Relaxed structures from a DFT study of an adlayer of CHC on Si-terminated C49-TiSi2(021) (axes a < c < b)

They can include metastable forms and reference structures, such as a clean host or a free molecule. Learned potentials proposed many of the starting structures, and made any amorphous part.

A slab (C40H20Si60Ti30), relaxed in rev-vdW-DF2 with the first 50 atoms held:
150
Lattice="11.7086 0 0 -1.6479 11.592 0 0 0 27.5" pbc="T T F"
Si 1.822 2.099 6
Si 10.859 4.418 6
Si 8.188 6.736 6
Si 5.517 9.055 6
Si 2.845 11.373 6
Si 8.806 2.053 6.371
Si 6.135 4.371 6.371
Si 3.464 6.689 6.371
Si 0.793 9.008 6.371
Si 9.83 11.326 6.371
Ti 7.108 0.096 7.026
Ti 4.437 2.414 7.026
Ti 1.766 4.732 7.026
Ti -0.906 7.051 7.026
Ti 8.132 9.369 7.026
Ti 11.299 2.226 7.299
Ti 8.627 4.544 7.299
Ti 5.956 6.863 7.299
Ti 3.285 9.181 7.299
Ti 0.614 11.499 7.299
Si 9.6 0.269 7.954
Si 6.929 2.587 7.954
Si 4.258 4.906 7.954
Si 1.586 7.224 7.954
Si -1.085 9.543 7.954
Si 4.876 0.222 8.325
Si 2.205 2.541 8.325
Si -0.466 4.859 8.325
Si 8.571 7.177 8.325
Si 5.9 9.496 8.325
Si 0.732 0.844 9.162
Si 9.77 3.162 9.162
Si 7.098 5.481 9.162
Si 4.427 7.799 9.162
Si 1.756 10.117 9.162
Si 7.717 0.797 9.533
Si 5.045 3.115 9.533
Si 2.374 5.434 9.533
Si -0.297 7.752 9.533
Si 8.74 10.07 9.533
Ti 3.347 1.158 10.188
Ti 0.676 3.477 10.188
Ti 9.713 5.795 10.188
Ti 7.042 8.114 10.188
Ti 4.371 10.432 10.188
Ti 10.209 0.97 10.46
Ti 7.538 3.289 10.46
Ti 4.866 5.607 10.46
Ti 2.195 7.926 10.46
Ti -0.476 10.244 10.46
Si 9.566 8.265 11.142
Si 5.836 1.316 11.23
Si 3.145 3.647 11.186
Si 0.523 5.96 11.218
Si 6.786 10.691 11.177
Si 1.167 1.316 11.506
Si 10.141 3.574 11.477
Si 7.481 5.933 11.485
Si 4.86 8.286 11.502
Si 2.146 10.619 11.537
Si 8.685 1.94 12.329
Si 6.042 4.271 12.304
Si 3.492 6.599 12.331
Si 9.756 11.236 12.293
Si 7.624 8.864 12.494
Si 0.707 8.961 12.53
Si 3.878 1.813 12.654
Si 10.112 6.205 12.713
Si 1.169 4.076 12.766
Si 4.809 11.139 12.887
Ti 11.238 2.085 13.296
Ti 8.49 4.396 13.305
Ti 3.265 9.133 13.295
Ti 5.994 6.856 13.406
Ti 0.526 11.536 13.447
Ti 7.572 11.373 13.565
Ti 6.37 2.165 13.696
Ti 3.951 4.32 13.691
Ti 1.437 6.626 13.675
Ti 9.919 9.146 13.667
C -0.012 8.167 14.139
C -0.876 7.047 14.152
C 7.906 8.265 14.234
C 1.931 4.79 14.429
C 7.282 0.195 14.542
C 4.872 5.975 14.836
Si 10.572 3.957 14.934
Si 8.032 6.418 14.922
C -0.84 10.721 14.93
C 2.44 8.102 15.004
Si 4.023 0.246 15.136
C 10.141 1.051 15.079
Si 1.604 1.979 15.142
H 10.562 6.665 15.145
Si 5.442 8.837 15.134
C 8.164 9.433 15.089
C 4.838 3.115 15.167
C 7.733 3.239 15.172
C 2.295 3.746 15.283
C 5.969 10.64 15.292
C 11.061 2.157 15.444
Si 8.324 1.51 15.503
C 8.799 4.199 15.469
C 5.003 1.789 15.55
C 6.187 5.842 15.57
C 3.657 8.65 15.634
Si 0.863 8.802 15.618
C 0.4 10.58 15.603
Si 9.242 10.984 15.639
Si 3.483 6.73 15.71
Si 6.219 4.03 16.001
H 7.988 9.175 16.151
H 2.611 3.998 16.304
C -0.276 4.847 16.271
H 6.353 10.801 16.312
H 8.77 4.716 16.44
H 5.583 1.573 16.465
H 11.306 2.283 16.507
H 6.192 6.451 16.491
H 3.472 9.302 16.491
C 8.737 6.884 16.555
H 0.499 11.119 16.555
C 2.819 11.174 16.834
C 5.993 8.49 16.907
C 1.753 1.628 16.966
C 8.11 1.21 17.29
C 0.145 5.206 17.354
C 3.242 6.158 17.413
C 0.523 8.313 17.355
C 9.233 10.803 17.459
C 9.174 7.216 17.64
C 6.286 3.951 17.837
C 3.122 10.985 18.001
C 6.117 8.446 18.119
C 1.924 1.564 18.172
H 0.577 5.572 18.26
C 8.045 1.059 18.494
C 3.323 5.67 18.524
H 9.577 7.538 18.576
C 0.551 8.328 18.573
C 9.31 10.699 18.667
H 3.406 10.758 19.008
C 6.343 4.011 19.052
H 2.089 1.46 19.225
H 6.268 8.35 19.175
H 3.384 5.219 19.494
H 7.976 0.928 19.554
H 0.567 8.3 19.644
H 9.373 10.624 19.733
H 6.406 4.046 20.12

A slab (C40H20Si60Ti30), relaxed in rev-vdW-DF2 with the first 50 atoms held:
150
Lattice="11.7086 0 0 -1.6479 11.592 0 0 0 27.5" pbc="T T F"
Si 1.822 2.099 6
Si 10.859 4.418 6
Si 8.188 6.736 6
Si 5.517 9.055 6
Si 2.845 11.373 6
Si 8.806 2.053 6.371
Si 6.135 4.371 6.371
Si 3.464 6.689 6.371
Si 0.793 9.008 6.371
Si 9.83 11.326 6.371
Ti 7.108 0.096 7.026
Ti 4.437 2.414 7.026
Ti 1.766 4.732 7.026
Ti -0.906 7.051 7.026
Ti 8.132 9.369 7.026
Ti 11.299 2.226 7.299
Ti 8.627 4.544 7.299
Ti 5.956 6.863 7.299
Ti 3.285 9.181 7.299
Ti 0.614 11.499 7.299
Si 9.6 0.269 7.954
Si 6.929 2.587 7.954
Si 4.258 4.906 7.954
Si 1.586 7.224 7.954
Si -1.085 9.543 7.954
Si 4.876 0.222 8.325
Si 2.205 2.541 8.325
Si -0.466 4.859 8.325
Si 8.571 7.177 8.325
Si 5.9 9.496 8.325
Si 0.732 0.844 9.162
Si 9.77 3.162 9.162
Si 7.098 5.481 9.162
Si 4.427 7.799 9.162
Si 1.756 10.117 9.162
Si 7.717 0.797 9.533
Si 5.045 3.115 9.533
Si 2.374 5.434 9.533
Si -0.297 7.752 9.533
Si 8.74 10.07 9.533
Ti 3.347 1.158 10.188
Ti 0.676 3.477 10.188
Ti 9.713 5.795 10.188
Ti 7.042 8.114 10.188
Ti 4.371 10.432 10.188
Ti 10.209 0.97 10.46
Ti 7.538 3.289 10.46
Ti 4.866 5.607 10.46
Ti 2.195 7.926 10.46
Ti -0.476 10.244 10.46
Si 9.566 8.272 11.146
Si 5.818 1.299 11.219
Si 3.163 3.624 11.207
Si 0.521 5.964 11.218
Si 6.816 10.667 11.165
Si 1.146 1.323 11.479
Si 10.145 3.609 11.465
Si 7.482 5.959 11.51
Si 4.859 8.3 11.513
Si 2.15 10.581 11.523
Si 8.742 1.943 12.306
Si 6.062 4.275 12.318
Si 3.484 6.613 12.335
Si 9.736 11.24 12.265
Si 7.613 8.832 12.535
Si 0.715 8.921 12.485
Si 3.854 1.785 12.784
Si 1.138 4.086 12.752
Si 10.142 6.186 12.762
Si 4.889 11.032 12.805
Ti 11.198 2.092 13.242
Ti 8.492 4.379 13.312
Ti 0.495 11.488 13.346
Ti 5.918 6.821 13.396
Ti 3.268 9.129 13.361
Ti 6.579 1.961 13.63
Ti 9.975 9.179 13.642
Ti 7.582 11.366 13.577
Ti 3.919 4.335 13.658
Ti 1.45 6.619 13.702
C 0.026 8.2 14.138
C -0.832 7.071 14.171
C 8.028 8.281 14.272
C 1.885 4.762 14.444
C 7.276 0.182 14.506
C 4.545 2.571 14.514
Si 10.451 3.925 14.89
Si 8.029 6.466 14.881
C -0.699 10.865 14.907
C 7.429 3.29 14.972
C 4.871 5.705 14.958
Si 2.579 11.298 15.034
C 10.206 1.059 15.062
Si 1.512 1.932 15.106
C 2.471 8.054 15.055
C 8.316 9.435 15.122
H 10.592 6.713 15.17
Si 5.513 8.86 15.198
C 4.907 1.464 15.262
C 2.239 3.699 15.262
C 5.994 10.694 15.297
C 11.203 2.144 15.372
Si 8.442 1.723 15.515
C 8.688 3.722 15.59
Si 5.839 4.114 15.554
C 6.229 5.962 15.589
Si 0.901 8.819 15.631
C 0.595 10.651 15.559
Si 9.351 11.013 15.621
Si 3.445 6.575 15.736
C 3.749 8.431 15.71
H 8.15 9.189 16.188
H 5.342 1.606 16.262
H 2.647 3.904 16.266
C -0.449 4.815 16.261
H 6.369 10.906 16.312
H 11.272 2.419 16.435
H 8.6 4.35 16.49
H 6.167 6.507 16.541
H 0.672 11.16 16.53
C 8.703 6.698 16.573
H 3.595 9.004 16.631
C 3.007 10.927 16.827
C 1.85 1.545 16.897
C 6.08 8.598 16.975
C 8.052 1.387 17.264
C 5.381 3.685 17.267
C 0.04 5.162 17.318
C 0.38 8.36 17.325
C 9.286 10.897 17.445
C 3.096 6.171 17.473
C 9.041 6.894 17.724
C 3.298 10.883 18.011
C 2.071 1.509 18.095
H 0.517 5.534 18.2
C 6.256 8.582 18.181
C 5.152 3.391 18.423
C 7.894 1.236 18.459
C 0.223 8.373 18.532
C 3.065 6.001 18.677
H 9.369 7.074 18.726
C 9.23 10.87 18.659
H 3.577 10.791 19.04
H 2.268 1.424 19.144
H 6.45 8.525 19.233
H 4.936 3.126 19.437
H 7.744 1.096 19.51
H 0.067 8.364 19.591
H 3.032 5.834 19.735
H 9.183 10.86 19.729

A slab (C40H20Si60Ti30), relaxed in rev-vdW-DF2 with the first 50 atoms held:
150
Lattice="11.7086 0 0 -1.6479 11.592 0 0 0 27.5" pbc="T T F"
Si 1.822 2.099 6
Si 10.859 4.418 6
Si 8.188 6.736 6
Si 5.517 9.055 6
Si 2.845 11.373 6
Si 8.806 2.053 6.371
Si 6.135 4.371 6.371
Si 3.464 6.689 6.371
Si 0.793 9.008 6.371
Si 9.83 11.326 6.371
Ti 7.108 0.096 7.026
Ti 4.437 2.414 7.026
Ti 1.766 4.732 7.026
Ti -0.906 7.051 7.026
Ti 8.132 9.369 7.026
Ti 11.299 2.226 7.299
Ti 8.627 4.544 7.299
Ti 5.956 6.863 7.299
Ti 3.285 9.181 7.299
Ti 0.614 11.499 7.299
Si 9.6 0.269 7.954
Si 6.929 2.587 7.954
Si 4.258 4.906 7.954
Si 1.586 7.224 7.954
Si -1.085 9.543 7.954
Si 4.876 0.222 8.325
Si 2.205 2.541 8.325
Si -0.466 4.859 8.325
Si 8.571 7.177 8.325
Si 5.9 9.496 8.325
Si 0.732 0.844 9.162
Si 9.77 3.162 9.162
Si 7.098 5.481 9.162
Si 4.427 7.799 9.162
Si 1.756 10.117 9.162
Si 7.717 0.797 9.533
Si 5.045 3.115 9.533
Si 2.374 5.434 9.533
Si -0.297 7.752 9.533
Si 8.74 10.07 9.533
Ti 3.347 1.158 10.188
Ti 0.676 3.477 10.188
Ti 9.713 5.795 10.188
Ti 7.042 8.114 10.188
Ti 4.371 10.432 10.188
Ti 10.209 0.97 10.46
Ti 7.538 3.289 10.46
Ti 4.866 5.607 10.46
Ti 2.195 7.926 10.46
Ti -0.476 10.244 10.46
Si 6.843 10.64 11.131
Si 5.818 1.308 11.195
Si 3.228 3.626 11.164
Si 0.499 6.017 11.219
Si 9.597 8.265 11.155
Si 1.104 1.271 11.485
Si 10.117 3.55 11.451
Si 7.475 5.932 11.521
Si 4.827 8.311 11.506
Si 2.123 10.597 11.493
Si 8.676 1.87 12.31
Si 6.055 4.233 12.322
Si 3.412 6.618 12.333
Si 9.682 11.212 12.34
Si 0.726 8.888 12.543
Si 1.233 4.121 12.558
Si 7.658 8.864 12.603
Si 4.954 11.039 12.65
Si 3.887 1.793 12.787
Si 10.195 6.171 12.787
Ti 11.123 2.04 13.22
Ti 8.52 4.309 13.317
Ti 5.847 6.793 13.287
Ti 3.229 9.249 13.321
Ti 0.534 11.463 13.351
Ti 6.564 1.869 13.71
Ti 3.884 4.395 13.654
Ti 10.034 9.115 13.661
Ti 7.412 11.33 13.693
Ti 1.387 6.525 13.756
C -0.82 7.035 14.243
C 0.109 8.11 14.23
C 6.827 8.674 14.219
C 1.858 3.907 14.308
C 4.551 2.584 14.473
C 8.212 8.132 14.518
Si 1.573 2.083 14.805
C 7.308 3.555 14.791
Si 10.393 3.96 14.914
Si 8.039 6.305 14.948
C -0.635 10.707 14.893
C 4.902 5.856 14.954
C 10.319 1.098 15.142
C 7.47 0.698 15.205
C 2.153 4.957 15.231
H 10.548 6.692 15.232
C 2.706 8.051 15.2
Si 2.614 11.346 15.215
C 4.917 1.535 15.316
C 11.298 2.223 15.301
H 8.778 8.695 15.329
C 3.733 9.136 15.359
Si 5.617 9.305 15.434
Si 5.814 4.271 15.538
C 6.221 6.172 15.547
Si 9.392 11.016 15.498
C 8.583 3.527 15.574
C 0.627 10.57 15.608
Si 3.312 6.375 15.707
Si 1.031 8.72 15.71
C 6.082 11.055 15.766
Si 8.782 1.725 16.006
H 5.249 1.752 16.34
H -0.171 2.456 16.348
H 2.066 4.569 16.261
C -0.56 4.776 16.364
H 6.165 6.814 16.433
H 3.688 9.524 16.392
H 8.559 4.187 16.46
C 2.122 2.021 16.562
H 0.626 11.101 16.573
C 8.648 6.367 16.698
H 6.682 11.012 16.7
C 2.907 11.142 17.074
C 5.934 8.687 17.156
C 9.205 10.506 17.236
C 5.578 3.815 17.286
C -0.016 5.028 17.423
C 0.425 8.234 17.363
C 3.31 6.285 17.541
C 2.437 2.033 17.739
C 8.886 1.667 17.839
C 8.817 6.544 17.891
H 0.491 5.33 18.316
C 3.181 11.036 18.258
C 5.666 3.463 18.447
C 6.006 8.474 18.352
C 9.074 10.183 18.402
C 0.125 8.167 18.54
H 2.755 2.024 18.761
C 3.282 6.26 18.755
H 9.019 6.684 18.932
C 8.972 1.74 19.05
H 3.438 10.914 19.291
H 6.084 8.227 19.391
H 8.938 9.905 19.427
H 5.734 3.146 19.467
H -0.154 8.087 19.571
H 3.278 6.241 19.826
H 9.061 1.786 20.116

A slab (C42H21Si60Ti30), relaxed in rev-vdW-DF2 with the first 50 atoms held:
153
Lattice="11.7086 0 0 -1.6479 11.592 0 0 0 27.5" pbc="T T F"
Si 1.822 2.099 6
Si 10.859 4.418 6
Si 8.188 6.736 6
Si 5.517 9.055 6
Si 2.845 11.373 6
Si 8.806 2.053 6.371
Si 6.135 4.371 6.371
Si 3.464 6.689 6.371
Si 0.793 9.008 6.371
Si 9.83 11.326 6.371
Ti 7.108 0.096 7.026
Ti 4.437 2.414 7.026
Ti 1.766 4.732 7.026
Ti -0.906 7.051 7.026
Ti 8.132 9.369 7.026
Ti 11.299 2.226 7.299
Ti 8.627 4.544 7.299
Ti 5.956 6.863 7.299
Ti 3.285 9.181 7.299
Ti 0.614 11.499 7.299
Si 9.6 0.269 7.954
Si 6.929 2.587 7.954
Si 4.258 4.906 7.954
Si 1.586 7.224 7.954
Si -1.085 9.543 7.954
Si 4.876 0.222 8.325
Si 2.205 2.541 8.325
Si -0.466 4.859 8.325
Si 8.571 7.177 8.325
Si 5.9 9.496 8.325
Si 0.732 0.844 9.162
Si 9.77 3.162 9.162
Si 7.098 5.481 9.162
Si 4.427 7.799 9.162
Si 1.756 10.117 9.162
Si 7.717 0.797 9.533
Si 5.045 3.115 9.533
Si 2.374 5.434 9.533
Si -0.297 7.752 9.533
Si 8.74 10.07 9.533
Ti 3.347 1.158 10.188
Ti 0.676 3.477 10.188
Ti 9.713 5.795 10.188
Ti 7.042 8.114 10.188
Ti 4.371 10.432 10.188
Ti 10.209 0.97 10.46
Ti 7.538 3.289 10.46
Ti 4.866 5.607 10.46
Ti 2.195 7.926 10.46
Ti -0.476 10.244 10.46
Si 3.188 3.605 11.171
Si 0.498 5.957 11.211
Si 9.576 8.275 11.248
Si 6.83 10.675 11.165
Si 5.815 1.284 11.26
Si 1.147 1.309 11.513
Si 10.127 3.595 11.455
Si 7.54 5.948 11.483
Si 4.868 8.315 11.503
Si 2.13 10.601 11.501
Si 8.714 1.951 12.348
Si 6.127 4.285 12.347
Si 3.439 6.586 12.275
Si 0.606 8.916 12.363
Si 9.773 11.22 12.379
Si 7.59 8.885 12.514
Si 1.196 4.022 12.665
Si 3.875 1.75 12.809
Si 10.327 6.436 12.921
Si 4.899 10.968 12.865
Ti 3.091 9.001 13.139
Ti 11.175 2.143 13.243
Ti 6.022 6.85 13.223
Ti 8.599 4.49 13.348
Ti 0.536 11.454 13.314
Ti 3.919 4.381 13.609
Ti 1.403 6.543 13.71
Ti 7.533 11.444 13.687
Ti 6.612 1.947 13.775
Ti 9.841 9.101 13.835
C 1.853 4.635 14.324
C -0.54 7.413 14.315
C 0.351 8.61 14.279
C 7.319 8.719 14.333
C 3.769 10.363 14.434
C 4.518 2.658 14.489
C 4.905 5.936 14.741
C 7.329 3.683 14.819
Si 10.5 4.167 14.867
Si 3.579 7.18 14.935
C 10.468 1.234 15.097
C 8.463 8.173 15.132
C 1.57 0.407 15.23
C 7.586 0.75 15.17
Si 8.063 6.364 15.218
C 4.199 9.081 15.196
C 2.354 3.756 15.279
H -0.803 7.049 15.319
C 4.947 1.732 15.42
C 11.332 2.441 15.447
C 8.66 3.599 15.497
Si 5.81 4.437 15.534
C 6.147 6.313 15.486
Si 6.022 9.372 15.527
Si 9.849 11.27 15.461
Si 2.942 11.534 15.626
C 1.903 6.562 15.688
C 6.375 11.154 15.74
Si 1.483 2.172 15.767
Si 8.887 1.812 15.92
C 1.041 11.161 15.891
Si 0.714 9.316 16.033
H 8.603 8.635 16.123
H 2.774 4.226 16.186
H 3.744 9.13 16.21
C -0.546 5.052 16.327
H 5.958 6.97 16.346
H 5.292 2.108 16.396
H 8.693 4.191 16.427
H 11.094 2.793 16.474
C 2.789 6.609 16.624
H 7.053 11.194 16.623
C 8.309 5.976 17.042
C -0.667 8.689 17.035
H 1.058 11.462 16.967
C 5.27 4.132 17.251
C 6.316 8.811 17.266
C 9.538 11.17 17.285
C 3.722 11.412 17.301
C -0.124 5.378 17.422
C 1.919 8.969 17.41
C 1.787 2.154 17.595
H 3.093 6.409 17.642
C 8.876 1.909 17.761
C 10.284 8.25 17.879
C 8.204 5.72 18.23
C 5.973 0.028 18.337
C 4.909 3.977 18.403
H 0.251 5.742 18.357
H 9.531 7.884 18.546
C 6.391 8.581 18.459
C 2.413 8.98 18.524
C 9.307 11.254 18.478
C 2.037 2.007 18.778
C 8.782 2.224 18.934
H 6.538 0.175 19.234
H 8.14 5.459 19.267
H 4.576 3.808 19.406
H 6.477 8.351 19.502
H 2.918 8.992 19.468
H 9.107 11.327 19.526
H 2.244 1.86 19.819
H 8.721 2.468 19.975

A slab (C42H21Si60Ti30), relaxed in rev-vdW-DF2 with the first 50 atoms held:
153
Lattice="11.7086 0 0 -1.6479 11.592 0 0 0 27.5" pbc="T T F"
Si 1.822 2.099 6
Si 10.859 4.418 6
Si 8.188 6.736 6
Si 5.517 9.055 6
Si 2.845 11.373 6
Si 8.806 2.053 6.371
Si 6.135 4.371 6.371
Si 3.464 6.689 6.371
Si 0.793 9.008 6.371
Si 9.83 11.326 6.371
Ti 7.108 0.096 7.026
Ti 4.437 2.414 7.026
Ti 1.766 4.732 7.026
Ti -0.906 7.051 7.026
Ti 8.132 9.369 7.026
Ti 11.299 2.226 7.299
Ti 8.627 4.544 7.299
Ti 5.956 6.863 7.299
Ti 3.285 9.181 7.299
Ti 0.614 11.499 7.299
Si 9.6 0.269 7.954
Si 6.929 2.587 7.954
Si 4.258 4.906 7.954
Si 1.586 7.224 7.954
Si -1.085 9.543 7.954
Si 4.876 0.222 8.325
Si 2.205 2.541 8.325
Si -0.466 4.859 8.325
Si 8.571 7.177 8.325
Si 5.9 9.496 8.325
Si 0.732 0.844 9.162
Si 9.77 3.162 9.162
Si 7.098 5.481 9.162
Si 4.427 7.799 9.162
Si 1.756 10.117 9.162
Si 7.717 0.797 9.533
Si 5.045 3.115 9.533
Si 2.374 5.434 9.533
Si -0.297 7.752 9.533
Si 8.74 10.07 9.533
Ti 3.347 1.158 10.188
Ti 0.676 3.477 10.188
Ti 9.713 5.795 10.188
Ti 7.042 8.114 10.188
Ti 4.371 10.432 10.188
Ti 10.209 0.97 10.46
Ti 7.538 3.289 10.46
Ti 4.866 5.607 10.46
Ti 2.195 7.926 10.46
Ti -0.476 10.244 10.46
Si 6.851 10.653 11.133
Si 5.816 1.295 11.214
Si 3.165 3.632 11.182
Si 0.516 5.971 11.216
Si 9.563 8.262 11.232
Si 1.127 1.281 11.473
Si 10.125 3.564 11.458
Si 7.502 5.94 11.509
Si 4.887 8.341 11.53
Si 2.151 10.585 11.538
Si 8.697 1.895 12.303
Si 6.081 4.243 12.322
Si 3.491 6.649 12.311
Si 9.747 11.2 12.342
Si 0.675 8.94 12.453
Si 7.573 8.864 12.563
Si 1.169 4.095 12.718
Si 5.008 10.977 12.704
Si 3.848 1.816 12.759
Si 10.167 6.243 12.785
Ti 11.207 2.079 13.239
Ti 8.523 4.355 13.333
Ti 5.939 6.783 13.308
Ti 3.302 9.194 13.365
Ti 0.539 11.507 13.368
Ti 3.909 4.391 13.607
Ti 7.544 11.418 13.638
Ti 6.569 1.841 13.722
Ti 1.474 6.665 13.68
Ti 9.944 9.118 13.808
C -0.702 7.112 14.164
C 0.119 8.283 14.156
C 7.081 8.465 14.312
C 4.519 2.612 14.442
C 1.867 4.782 14.414
C 7.321 3.532 14.78
Si 10.444 3.98 14.862
C 4.878 5.745 14.891
C 2.535 8.086 15.019
C 8.346 8.125 15.037
C -0.52 10.973 14.994
C 7.492 0.573 15.07
C 10.377 1.084 15.124
Si 1.584 1.96 15.112
Si 2.686 11.323 15.088
C 2.271 3.734 15.225
Si 8.063 6.275 15.193
H 10.748 6.731 15.164
C 4.826 1.544 15.267
C 11.317 2.229 15.347
Si 5.691 9.141 15.402
C 8.63 3.445 15.499
Si 5.806 4.208 15.524
C 6.155 6.122 15.556
C 3.912 8.454 15.59
C 0.766 10.662 15.619
C 6.166 10.935 15.603
Si 9.456 11.008 15.581
Si 3.477 6.625 15.7
Si 8.773 1.649 15.902
Si 0.993 8.808 15.953
H 8.403 8.543 16.057
H 2.687 3.954 16.22
H 5.18 1.745 16.284
C -0.525 4.866 16.264
H -0.297 2.541 16.401
H 8.633 4.042 16.427
H 6.021 6.765 16.437
H 3.735 9.024 16.526
H 6.773 10.906 16.533
H 0.869 11.214 16.573
C -0.517 8.23 16.847
C 3.394 11.066 16.794
C 1.921 1.589 16.907
C 8.382 5.904 17.006
C 5.498 3.697 17.243
C 6.153 8.695 17.161
C -0.06 5.312 17.296
C 3.135 6.021 17.368
C 9.242 10.841 17.384
C 10.24 8.133 17.602
C 8.687 1.651 17.739
C 1.78 8.849 17.706
C 4.003 11.228 17.837
C 2.129 1.487 18.103
C 8.317 5.638 18.194
H 0.349 5.783 18.167
H 9.37 8.032 18.215
C 5.481 3.274 18.383
C 6.324 8.496 18.351
C 3.054 5.49 18.458
C 9.104 10.884 18.592
H 4.554 11.278 18.754
C 8.611 1.864 18.934
C 2.084 8.754 18.884
H 2.317 1.333 19.146
H 8.305 5.382 19.234
H 5.444 2.886 19.38
H 2.961 5.025 19.418
H 6.484 8.288 19.389
H 8.982 10.906 19.656
H 2.398 8.688 19.905
H 8.564 2.023 19.992

A slab (C42H21Si60Ti30), relaxed in rev-vdW-DF2 with the first 50 atoms held:
153
Lattice="11.7086 0 0 -1.6479 11.592 0 0 0 27.5" pbc="T T F"
Si 1.822 2.099 6
Si 10.859 4.418 6
Si 8.188 6.736 6
Si 5.517 9.055 6
Si 2.845 11.373 6
Si 8.806 2.053 6.371
Si 6.135 4.371 6.371
Si 3.464 6.689 6.371
Si 0.793 9.008 6.371
Si 9.83 11.326 6.371
Ti 7.108 0.096 7.026
Ti 4.437 2.414 7.026
Ti 1.766 4.732 7.026
Ti -0.906 7.051 7.026
Ti 8.132 9.369 7.026
Ti 11.299 2.226 7.299
Ti 8.627 4.544 7.299
Ti 5.956 6.863 7.299
Ti 3.285 9.181 7.299
Ti 0.614 11.499 7.299
Si 9.6 0.269 7.954
Si 6.929 2.587 7.954
Si 4.258 4.906 7.954
Si 1.586 7.224 7.954
Si -1.085 9.543 7.954
Si 4.876 0.222 8.325
Si 2.205 2.541 8.325
Si -0.466 4.859 8.325
Si 8.571 7.177 8.325
Si 5.9 9.496 8.325
Si 0.732 0.844 9.162
Si 9.77 3.162 9.162
Si 7.098 5.481 9.162
Si 4.427 7.799 9.162
Si 1.756 10.117 9.162
Si 7.717 0.797 9.533
Si 5.045 3.115 9.533
Si 2.374 5.434 9.533
Si -0.297 7.752 9.533
Si 8.74 10.07 9.533
Ti 3.347 1.158 10.188
Ti 0.676 3.477 10.188
Ti 9.713 5.795 10.188
Ti 7.042 8.114 10.188
Ti 4.371 10.432 10.188
Ti 10.209 0.97 10.46
Ti 7.538 3.289 10.46
Ti 4.866 5.607 10.46
Ti 2.195 7.926 10.46
Ti -0.476 10.244 10.46
Si 5.829 1.292 11.22
Si 3.159 3.636 11.178
Si 0.517 5.964 11.208
Si 9.558 8.286 11.161
Si 6.824 10.651 11.207
Si 1.147 1.312 11.469
Si 10.126 3.576 11.458
Si 7.48 5.968 11.512
Si 4.846 8.317 11.507
Si 2.175 10.582 11.563
Si 9.746 11.227 12.248
Si 8.715 1.922 12.324
Si 6.059 4.282 12.305
Si 3.466 6.627 12.323
Si 0.716 8.91 12.417
Si 7.631 8.782 12.632
Si 3.798 1.792 12.711
Si 1.125 4.082 12.726
Si 10.172 6.203 12.754
Si 4.929 11.055 12.854
Ti 11.201 2.055 13.224
Ti 8.493 4.381 13.309
Ti 5.889 6.847 13.348
Ti 3.313 9.121 13.42
Ti 0.487 11.485 13.355
Ti 6.482 2.025 13.65
Ti 3.915 4.351 13.612
Ti 7.643 11.331 13.629
Ti 1.443 6.636 13.701
Ti 10.02 9.207 13.665
C -0.773 7.152 14.112
C 0.096 8.288 14.101
C 4.411 2.541 14.402
C 1.873 4.734 14.401
C 8.201 8.291 14.411
C 7.351 0.354 14.637
C 7.306 3.525 14.828
Si 10.456 3.934 14.805
C 4.83 5.737 14.921
Si 7.988 6.48 14.964
C -0.526 10.973 14.992
C 10.352 0.98 15.101
Si 1.531 1.9 15.131
H 10.642 6.809 15.118
C 2.419 7.999 15.082
C 8.315 9.57 15.123
Si 2.673 11.258 15.11
C 4.787 1.499 15.228
C 2.254 3.675 15.21
Si 5.463 8.948 15.193
C 5.986 10.783 15.348
C 11.263 2.152 15.363
C 8.644 3.408 15.469
C 6.11 6.213 15.546
Si 8.631 1.558 15.622
Si 5.895 4.334 15.618
C 0.771 10.641 15.619
Si 3.385 6.537 15.74
C 3.71 8.395 15.729
Si 9.516 11.003 15.714
Si 0.882 8.777 15.945
H 5.165 1.739 16.232
H 2.68 3.881 16.204
C -0.503 4.863 16.181
H 8.062 9.424 16.192
H 11.294 2.493 16.411
H 8.708 3.951 16.428
H 6.389 10.903 16.368
H 5.981 6.775 16.477
H 0.864 11.181 16.582
C 8.418 6.187 16.745
H 3.538 8.959 16.661
C -0.714 8.306 16.76
C 3.354 11.029 16.827
C 1.967 1.575 16.911
C 6.101 8.698 16.963
C -0.092 5.398 17.193
C 5.533 3.771 17.305
C 8.298 1.358 17.409
C 3.029 5.917 17.4
C 10.01 8.318 17.481
C 9.438 11.061 17.54
C 1.57 8.766 17.741
C 8.43 5.747 17.883
C 3.866 11.137 17.926
H 0.271 5.941 18.043
C 2.285 1.539 18.087
H 9.133 8.344 18.09
C 6.398 8.662 18.146
C 5.448 3.304 18.423
C 2.933 5.428 18.508
C 8.235 1.427 18.622
C 9.438 11.268 18.738
H 8.496 5.378 18.887
C 1.821 8.679 18.932
H 4.322 11.136 18.894
H 2.564 1.433 19.115
H 6.656 8.596 19.184
H 5.346 2.882 19.402
H 2.823 4.995 19.482
H 8.176 1.46 19.691
H 9.453 11.437 19.795
H 2.089 8.614 19.967
